Relaxed structures from a DFT study of the Pd vacancy on Pd-terminated Fe2P-type Pd2Si(10-11)

They can include metastable forms and reference structures, such as a clean host or a free molecule. Learned potentials proposed many of the starting structures, and made any amorphous part.

A slab (Pd56Si30), relaxed in r2SCAN with the first 36 atoms held:
86
Lattice="9.7071 6.6082 0 -9.7071 6.6082 0 0 0 24" pbc="T T F"
Si -6.471 4.482 6.5
Si 0 4.482 6.5
Si 6.471 4.482 6.5
Pd -2.379 4.156 6.704
Pd 4.092 4.156 6.704
Pd 0.856 10.764 6.704
Pd -7.745 6.708 7.174
Pd -1.273 6.708 7.174
Pd 5.198 6.708 7.174
Pd 1.523 2.898 7.49
Pd -1.713 9.506 7.49
Pd 4.759 9.506 7.49
Pd -4.509 5.696 7.806
Pd 1.962 5.696 7.806
Pd -1.273 12.304 7.806
Pd -2.379 1.64 8.276
Pd -5.615 8.248 8.276
Pd 0.856 8.248 8.276
Si 0 1.314 8.48
Si -3.236 7.922 8.48
Si 3.236 7.922 8.48
Si -3.236 3.826 8.975
Pd -0.689 3.826 8.975
Si 3.236 3.826 8.975
Pd -3.925 10.434 8.975
Si 0 10.434 8.975
Pd 2.547 10.434 8.975
Si -6.471 6.338 9.469
Si 0 6.338 9.469
Si 6.471 6.338 9.469
Pd -2.379 6.011 9.673
Pd 4.092 6.011 9.673
Pd 0.856 12.619 9.673
Pd 1.962 1.955 10.143
Pd -1.273 8.563 10.143
Pd 5.198 8.563 10.143
Pd -4.937 4.757 10.434
Pd 1.53 4.771 10.428
Pd -1.695 11.376 10.427
Pd -1.284 0.963 10.809
Pd -4.548 7.556 10.803
Pd 1.97 7.574 10.804
Pd 4.076 3.523 11.33
Si -3.249 9.763 11.348
Si -0.031 3.171 11.366
Pd -2.426 3.525 11.362
Si 3.242 9.733 11.353
Pd 0.88 10.134 11.351
Pd 5.819 5.726 11.942
Pd -7.137 5.829 11.899
Pd -0.674 5.751 11.946
Si -3.274 5.728 11.965
Si 3.227 5.733 11.96
Si 0.001 12.344 11.96
Si 6.526 8.143 12.501
Si -6.455 8.21 12.521
Si 0.015 8.174 12.462
Pd 0.841 1.314 12.634
Pd -2.396 7.9 12.608
Pd 4.134 7.886 12.623
Pd 1.821 3.956 13.046
Pd -1.368 10.511 13.025
Pd -4.781 3.943 13.118
Pd 8.067 6.633 13.583
Pd -4.879 6.692 13.57
Pd 1.592 6.709 13.554
Pd -1.243 2.785 13.865
Pd -4.429 9.419 13.862
Pd 2.245 9.473 13.958
Si -0.098 5.019 14.301
Si 6.419 4.997 14.327
Si -6.557 5.116 14.254
Pd -2.5 5.254 14.252
Pd 4.031 5.29 14.268
Pd 0.793 11.876 14.278
Pd -0.745 7.383 14.845
Si -3.388 3.087 14.861
Si 3.203 3.122 14.936
Pd 5.743 7.424 14.908
Pd -7.217 7.452 14.88
Si 3.415 7.599 14.942
Si 0.061 9.626 14.86
Si 0.106 0.996 14.988
Si -3.11 7.598 14.978
Pd 0.938 3.176 15.486
Pd -2.215 9.752 15.47

A slab (Pd56Si30), relaxed in r2SCAN with the first 36 atoms held:
86
Lattice="9.7071 6.6082 0 -9.7071 6.6082 0 0 0 24" pbc="T T F"
Si -6.471 4.482 6.5
Si 0 4.482 6.5
Si 6.471 4.482 6.5
Pd -2.379 4.156 6.704
Pd 4.092 4.156 6.704
Pd 0.856 10.764 6.704
Pd -7.745 6.708 7.174
Pd -1.273 6.708 7.174
Pd 5.198 6.708 7.174
Pd 1.523 2.898 7.49
Pd -1.713 9.506 7.49
Pd 4.759 9.506 7.49
Pd -4.509 5.696 7.806
Pd 1.962 5.696 7.806
Pd -1.273 12.304 7.806
Pd -2.379 1.64 8.276
Pd -5.615 8.248 8.276
Pd 0.856 8.248 8.276
Si 0 1.314 8.48
Si -3.236 7.922 8.48
Si 3.236 7.922 8.48
Si -3.236 3.826 8.975
Pd -0.689 3.826 8.975
Si 3.236 3.826 8.975
Pd -3.925 10.434 8.975
Si 0 10.434 8.975
Pd 2.547 10.434 8.975
Si -6.471 6.338 9.469
Si 0 6.338 9.469
Si 6.471 6.338 9.469
Pd -2.379 6.011 9.673
Pd 4.092 6.011 9.673
Pd 0.856 12.619 9.673
Pd 1.962 1.955 10.143
Pd -1.273 8.563 10.143
Pd 5.198 8.563 10.143
Pd -4.94 4.762 10.433
Pd 1.538 4.767 10.44
Pd -1.704 11.373 10.417
Pd -1.302 0.952 10.81
Pd -4.508 7.555 10.81
Pd 1.952 7.566 10.816
Si -0.012 3.148 11.33
Pd 4.112 3.506 11.299
Si -3.227 9.713 11.331
Si 3.217 9.754 11.344
Pd 0.843 10.152 11.324
Pd -2.387 3.52 11.357
Pd -7.134 5.802 11.929
Pd -0.661 5.778 11.919
Pd 5.805 5.752 11.947
Si -3.247 5.726 11.96
Si 3.246 5.724 11.973
Si -0.022 12.352 11.955
Si -6.436 8.187 12.519
Si 0.046 8.18 12.466
Si 6.495 8.167 12.513
Pd 0.825 1.327 12.639
Pd 4.083 7.893 12.62
Pd -2.334 7.863 12.677
Pd 1.959 3.882 13.03
Pd -1.482 10.526 13.017
Pd -4.672 3.933 13.054
Pd 1.508 6.606 13.596
Pd 8.055 6.624 13.578
Pd -4.86 6.67 13.575
Pd 2.005 9.346 13.829
Pd -4.384 9.426 13.83
Pd -1.33 2.723 13.954
Si -0.062 4.801 14.084
Pd -2.387 5.329 14.25
Pd 0.766 11.839 14.228
Si -6.559 5.021 14.298
Pd 4.029 5.294 14.323
Si 6.399 5.051 14.353
Si -0.101 9.588 14.777
Pd -7.213 7.377 14.857
Pd 5.741 7.496 14.863
Si 0.106 0.927 14.992
Si 3.275 3.033 14.959
Si -3.337 3.213 15.027
Si -3.041 7.614 14.97
Si 3.34 7.578 14.962
Pd 0.978 3.096 15.426
Pd -2.264 9.751 15.531
Pd 4.116 9.773 15.516

A slab (Pd56Si30), relaxed in r2SCAN with the first 36 atoms held:
86
Lattice="9.7071 6.6082 0 -9.7071 6.6082 0 0 0 24" pbc="T T F"
Si -6.471 4.482 6.5
Si 0 4.482 6.5
Si 6.471 4.482 6.5
Pd -2.379 4.156 6.704
Pd 4.092 4.156 6.704
Pd 0.856 10.764 6.704
Pd -7.745 6.708 7.174
Pd -1.273 6.708 7.174
Pd 5.198 6.708 7.174
Pd 1.523 2.898 7.49
Pd -1.713 9.506 7.49
Pd 4.759 9.506 7.49
Pd -4.509 5.696 7.806
Pd 1.962 5.696 7.806
Pd -1.273 12.304 7.806
Pd -2.379 1.64 8.276
Pd -5.615 8.248 8.276
Pd 0.856 8.248 8.276
Si 0 1.314 8.48
Si -3.236 7.922 8.48
Si 3.236 7.922 8.48
Si -3.236 3.826 8.975
Pd -0.689 3.826 8.975
Si 3.236 3.826 8.975
Pd -3.925 10.434 8.975
Si 0 10.434 8.975
Pd 2.547 10.434 8.975
Si -6.471 6.338 9.469
Si 0 6.338 9.469
Si 6.471 6.338 9.469
Pd -2.379 6.011 9.673
Pd 4.092 6.011 9.673
Pd 0.856 12.619 9.673
Pd 1.962 1.955 10.143
Pd -1.273 8.563 10.143
Pd 5.198 8.563 10.143
Pd -4.923 4.781 10.439
Pd 1.524 4.763 10.441
Pd -1.707 11.366 10.421
Pd -1.288 0.953 10.799
Pd -4.476 7.591 10.829
Pd 1.959 7.581 10.77
Pd -2.358 3.518 11.333
Pd 0.857 10.15 11.303
Si -0.001 3.13 11.353
Pd 4.077 3.528 11.374
Si -3.245 9.752 11.376
Si 3.238 9.765 11.357
Pd -7.123 5.742 11.923
Si 3.201 5.748 11.924
Pd -0.689 5.809 11.934
Pd 5.817 5.778 11.914
Si -3.201 5.736 11.97
Si -0.016 12.345 11.951
Si -0.008 8.236 12.439
Si -6.414 8.141 12.494
Si 6.477 8.19 12.506
Pd 0.876 1.274 12.599
Pd 4.054 7.904 12.646
Pd -2.379 7.918 12.744
Pd -4.566 3.872 13.028
Pd -1.381 10.553 13.034
Pd 1.754 3.888 13.104
Pd 1.498 6.71 13.458
Pd -4.881 6.564 13.562
Pd 8.056 6.686 13.563
Pd -1.03 2.843 13.933
Pd 1.961 9.371 13.892
Pd -4.652 9.287 13.992
Pd 4.062 5.26 14.134
Si 6.398 4.955 14.235
Pd 0.836 11.928 14.246
Si -6.516 4.939 14.274
Si -0.038 5.038 14.281
Pd -2.383 5.304 14.289
Pd -7.168 7.581 14.824
Si 0.186 0.997 14.916
Si -3.191 3.03 14.906
Pd 5.714 7.381 14.855
Si -0.073 9.742 14.909
Si -3.183 7.532 15.013
Si 3.264 7.48 15.028
Si 3.027 3.261 15.139
Pd -2.314 9.665 15.42
Pd 4.207 9.679 15.434
Pd 1.866 5.268 15.727

A slab (Pd56Si30), relaxed in r2SCAN with the first 36 atoms held:
86
Lattice="9.7071 6.6082 0 -9.7071 6.6082 0 0 0 24" pbc="T T F"
Si -6.471 4.482 6.5
Si 0 4.482 6.5
Si 6.471 4.482 6.5
Pd -2.379 4.156 6.704
Pd 4.092 4.156 6.704
Pd 0.856 10.764 6.704
Pd -7.745 6.708 7.174
Pd -1.273 6.708 7.174
Pd 5.198 6.708 7.174
Pd 1.523 2.898 7.49
Pd -1.713 9.506 7.49
Pd 4.759 9.506 7.49
Pd -4.509 5.696 7.806
Pd 1.962 5.696 7.806
Pd -1.273 12.304 7.806
Pd -2.379 1.64 8.276
Pd -5.615 8.248 8.276
Pd 0.856 8.248 8.276
Si 0 1.314 8.48
Si -3.236 7.922 8.48
Si 3.236 7.922 8.48
Si -3.236 3.826 8.975
Pd -0.689 3.826 8.975
Si 3.236 3.826 8.975
Pd -3.925 10.434 8.975
Si 0 10.434 8.975
Pd 2.547 10.434 8.975
Si -6.471 6.338 9.469
Si 0 6.338 9.469
Si 6.471 6.338 9.469
Pd -2.379 6.011 9.673
Pd 4.092 6.011 9.673
Pd 0.856 12.619 9.673
Pd 1.962 1.955 10.143
Pd -1.273 8.563 10.143
Pd 5.198 8.563 10.143
Pd -4.935 4.764 10.44
Pd 1.528 4.763 10.445
Pd -1.697 11.381 10.43
Pd -1.244 0.979 10.816
Pd -4.505 7.571 10.796
Pd 1.962 7.577 10.8
Pd -2.398 3.514 11.35
Pd 4.089 3.551 11.264
Si 0 3.151 11.399
Si 3.229 9.748 11.354
Si -3.237 9.757 11.359
Pd 0.861 10.138 11.372
Pd -0.668 5.737 11.94
Pd -7.146 5.832 11.886
Pd 5.824 5.773 11.936
Si -3.249 5.722 11.968
Si 3.225 5.74 11.957
Si -0.004 12.356 11.961
Si -6.433 8.226 12.425
Si 0.015 8.169 12.481
Si 6.513 8.163 12.517
Pd -2.384 7.879 12.638
Pd 4.1 7.908 12.63
Pd 0.903 1.286 12.704
Pd -1.42 10.549 13.045
Pd -4.67 3.898 13.099
Pd 1.923 3.894 13.079
Pd -4.953 6.661 13.531
Pd 1.574 6.675 13.556
Pd 8.086 6.677 13.589
Pd -4.409 9.465 13.7
Pd -1.153 2.817 13.86
Pd 2.15 9.427 13.988
Si -6.54 4.996 14.107
Pd 0.841 11.919 14.245
Si -0.054 5.017 14.306
Si 6.423 5.061 14.349
Pd -2.47 5.274 14.264
Pd 4.049 5.334 14.259
Si -3.288 3.094 14.895
Pd -0.756 7.416 14.876
Pd 5.736 7.468 14.896
Si -0.023 9.691 14.889
Si 0.187 0.986 14.988
Si 3.287 3.181 15.011
Si -3.168 7.564 15.024
Si 3.394 7.595 14.953
Pd 1.021 3.108 15.512
Pd -2.306 9.75 15.475
Pd -5.317 8.001 15.923

A slab (Pd56Si30), relaxed in r2SCAN with the first 36 atoms held:
86
Lattice="9.7071 6.6082 0 -9.7071 6.6082 0 0 0 24" pbc="T T F"
Si -6.471 4.482 6.5
Si 0 4.482 6.5
Si 6.471 4.482 6.5
Pd -2.379 4.156 6.704
Pd 4.092 4.156 6.704
Pd 0.856 10.764 6.704
Pd -7.745 6.708 7.174
Pd -1.273 6.708 7.174
Pd 5.198 6.708 7.174
Pd 1.523 2.898 7.49
Pd -1.713 9.506 7.49
Pd 4.759 9.506 7.49
Pd -4.509 5.696 7.806
Pd 1.962 5.696 7.806
Pd -1.273 12.304 7.806
Pd -2.379 1.64 8.276
Pd -5.615 8.248 8.276
Pd 0.856 8.248 8.276
Si 0 1.314 8.48
Si -3.236 7.922 8.48
Si 3.236 7.922 8.48
Si -3.236 3.826 8.975
Pd -0.689 3.826 8.975
Si 3.236 3.826 8.975
Pd -3.925 10.434 8.975
Si 0 10.434 8.975
Pd 2.547 10.434 8.975
Si -6.471 6.338 9.469
Si 0 6.338 9.469
Si 6.471 6.338 9.469
Pd -2.379 6.011 9.673
Pd 4.092 6.011 9.673
Pd 0.856 12.619 9.673
Pd 1.962 1.955 10.143
Pd -1.273 8.563 10.143
Pd 5.198 8.563 10.143
Pd -4.952 4.774 10.435
Pd 1.531 4.765 10.421
Pd -1.699 11.365 10.44
Pd -1.318 0.934 10.807
Pd -4.525 7.556 10.812
Pd 1.948 7.551 10.793
Si -0.027 3.145 11.322
Pd -2.407 3.515 11.318
Pd 4.078 3.51 11.331
Si 3.22 9.752 11.345
Pd 0.846 10.118 11.311
Si -3.247 9.753 11.355
Pd -0.67 5.73 11.947
Si -3.253 5.723 11.967
Si 3.224 5.715 11.961
Pd 5.819 5.737 11.95
Si 0.018 12.317 11.99
Pd -7.178 5.692 12.058
Si -6.455 8.146 12.473
Si 0.032 8.167 12.472
Si 6.508 8.158 12.493
Pd 0.839 1.28 12.586
Pd -2.367 7.9 12.629
Pd 4.093 7.882 12.607
Pd -4.669 3.918 13.041
Pd 1.805 3.922 13.026
Pd -1.32 10.548 13.063
Pd 8.102 6.629 13.579
Pd -4.887 6.658 13.574
Pd 1.589 6.677 13.56
Pd -1.206 2.798 13.821
Pd -4.407 9.403 13.838
Pd 2.091 9.498 13.804
Si -0.077 5.012 14.323
Si 6.432 4.999 14.322
Pd -2.48 5.257 14.272
Pd 4.021 5.259 14.266
Si -6.569 5.01 14.356
Pd -7.279 7.315 14.804
Pd 5.749 7.412 14.842
Si 0.023 9.579 14.836
Si 0.106 1.019 14.92
Si 3.21 3.025 14.854
Si -3.276 3.084 14.916
Pd -0.746 7.343 14.894
Si -3.114 7.581 14.985
Si 3.361 7.601 14.953
Pd 0.972 3.15 15.481
Pd -2.222 9.741 15.461
Pd 4.187 9.753 15.52

A slab (Pd56Si30), relaxed in r2SCAN with the first 36 atoms held:
86
Lattice="9.7071 6.6082 0 -9.7071 6.6082 0 0 0 24" pbc="T T F"
Si -6.471 4.482 6.5
Si 0 4.482 6.5
Si 6.471 4.482 6.5
Pd -2.379 4.156 6.704
Pd 4.092 4.156 6.704
Pd 0.856 10.764 6.704
Pd -7.745 6.708 7.174
Pd -1.273 6.708 7.174
Pd 5.198 6.708 7.174
Pd 1.523 2.898 7.49
Pd -1.713 9.506 7.49
Pd 4.759 9.506 7.49
Pd -4.509 5.696 7.806
Pd 1.962 5.696 7.806
Pd -1.273 12.304 7.806
Pd -2.379 1.64 8.276
Pd -5.615 8.248 8.276
Pd 0.856 8.248 8.276
Si 0 1.314 8.48
Si -3.236 7.922 8.48
Si 3.236 7.922 8.48
Si -3.236 3.826 8.975
Pd -0.689 3.826 8.975
Si 3.236 3.826 8.975
Pd -3.925 10.434 8.975
Si 0 10.434 8.975
Pd 2.547 10.434 8.975
Si -6.471 6.338 9.469
Si 0 6.338 9.469
Si 6.471 6.338 9.469
Pd -2.379 6.011 9.673
Pd 4.092 6.011 9.673
Pd 0.856 12.619 9.673
Pd 1.962 1.955 10.143
Pd -1.273 8.563 10.143
Pd 5.198 8.563 10.143
Pd 1.518 4.77 10.443
Pd -1.696 11.378 10.438
Pd -4.944 4.757 10.482
Pd -4.509 7.576 10.733
Pd -1.285 0.953 10.811
Pd 1.95 7.548 10.801
Pd -2.407 3.526 11.347
Pd 4.074 3.527 11.315
Si -3.252 9.763 11.344
Pd 0.884 10.108 11.314
Si -0.041 3.179 11.358
Si 3.243 9.738 11.366
Pd 5.811 5.712 11.945
Pd -7.183 5.786 11.92
Si -3.229 5.705 11.98
Pd -0.711 5.719 12.039
Si 3.22 5.722 11.974
Si 0.015 12.322 11.977
Si -0.003 8.14 12.433
Si 6.528 8.131 12.432
Si -6.507 8.207 12.421
Pd 0.794 1.341 12.641
Pd -2.426 7.894 12.613
Pd 4.114 7.863 12.584
Pd -1.299 10.452 13.015
Pd 1.837 3.967 13.063
Pd -4.587 3.87 13.226
Pd -4.924 6.679 13.364
Pd 8.046 6.561 13.575
Pd 1.586 6.701 13.574
Pd -4.498 9.37 13.888
Pd 2.291 9.476 13.913
Pd -1.435 2.761 13.957
Si 6.458 4.871 14.243
Si -0.205 4.888 14.259
Si -6.467 5.082 14.347
Pd 4.107 5.329 14.294
Pd 0.829 11.83 14.301
Pd -0.852 7.178 14.773
Pd -7.199 7.452 14.798
Pd 5.803 7.798 14.761
Si 0.095 9.474 14.804
Si 3.446 7.617 14.912
Si 0.071 0.926 14.965
Si 3.164 3.162 14.951
Si -3.208 7.454 14.96
Si -3.279 3.428 15.222
Pd 0.878 3.097 15.44
Pd -2.2 9.598 15.395
Pd -4.383 5.43 15.664

A slab (Pd56Si30), relaxed in r2SCAN with the first 36 atoms held:
86
Lattice="9.7071 6.6082 0 -9.7071 6.6082 0 0 0 24" pbc="T T F"
Si -6.471 4.482 6.5
Si 0 4.482 6.5
Si 6.471 4.482 6.5
Pd -2.379 4.156 6.704
Pd 4.092 4.156 6.704
Pd 0.856 10.764 6.704
Pd -7.745 6.708 7.174
Pd -1.273 6.708 7.174
Pd 5.198 6.708 7.174
Pd 1.523 2.898 7.49
Pd -1.713 9.506 7.49
Pd 4.759 9.506 7.49
Pd -4.509 5.696 7.806
Pd 1.962 5.696 7.806
Pd -1.273 12.304 7.806
Pd -2.379 1.64 8.276
Pd -5.615 8.248 8.276
Pd 0.856 8.248 8.276
Si 0 1.314 8.48
Si -3.236 7.922 8.48
Si 3.236 7.922 8.48
Si -3.236 3.826 8.975
Pd -0.689 3.826 8.975
Si 3.236 3.826 8.975
Pd -3.925 10.434 8.975
Si 0 10.434 8.975
Pd 2.547 10.434 8.975
Si -6.471 6.338 9.469
Si 0 6.338 9.469
Si 6.471 6.338 9.469
Pd -2.379 6.011 9.673
Pd 4.092 6.011 9.673
Pd 0.856 12.619 9.673
Pd 1.962 1.955 10.143
Pd -1.273 8.563 10.143
Pd 5.198 8.563 10.143
Pd -4.928 4.769 10.405
Pd 1.541 4.773 10.423
Pd -1.704 11.367 10.42
Pd -1.317 0.94 10.813
Pd -4.543 7.561 10.803
Pd 1.952 7.588 10.828
Si -0.017 3.148 11.348
Pd -2.398 3.506 11.337
Pd 4.093 3.53 11.337
Si -3.242 9.739 11.34
Si 3.238 9.754 11.322
Pd 0.869 10.131 11.362
Pd -0.657 5.719 11.939
Pd -7.124 5.757 11.922
Si 3.229 5.755 11.95
Pd 5.811 5.788 11.936
Si -3.248 5.715 11.953
Si -0.015 12.325 11.95
Si 0.032 8.149 12.472
Si -6.455 8.187 12.503
Si 6.477 8.175 12.536
Pd 0.829 1.28 12.621
Pd -2.374 7.862 12.597
Pd 4.045 7.938 12.681
Pd -4.691 3.947 13.002
Pd 1.83 3.899 13.015
Pd -1.401 10.49 13.01
Pd 8.058 6.612 13.578
Pd -4.879 6.674 13.555
Pd 1.598 6.653 13.56
Pd -4.378 9.389 13.833
Pd -1.28 2.745 13.883
Pd 4.039 5.217 14.232
Pd 0.824 11.768 14.202
Si -6.545 5.022 14.251
Si -0.08 4.969 14.293
Si 6.428 4.982 14.333
Pd -2.468 5.255 14.266
Pd -7.232 7.366 14.848
Pd -0.698 7.37 14.834
Si 0.091 9.594 14.787
Si 3.224 3.025 14.886
Si -3.397 3.095 14.914
Pd 5.714 7.381 14.877
Si 0.098 0.942 14.969
Si 3.321 7.405 15.007
Si -3.078 7.571 14.959
Pd 3.967 9.625 15.29
Pd 0.955 3.109 15.453
Pd -2.193 9.725 15.472
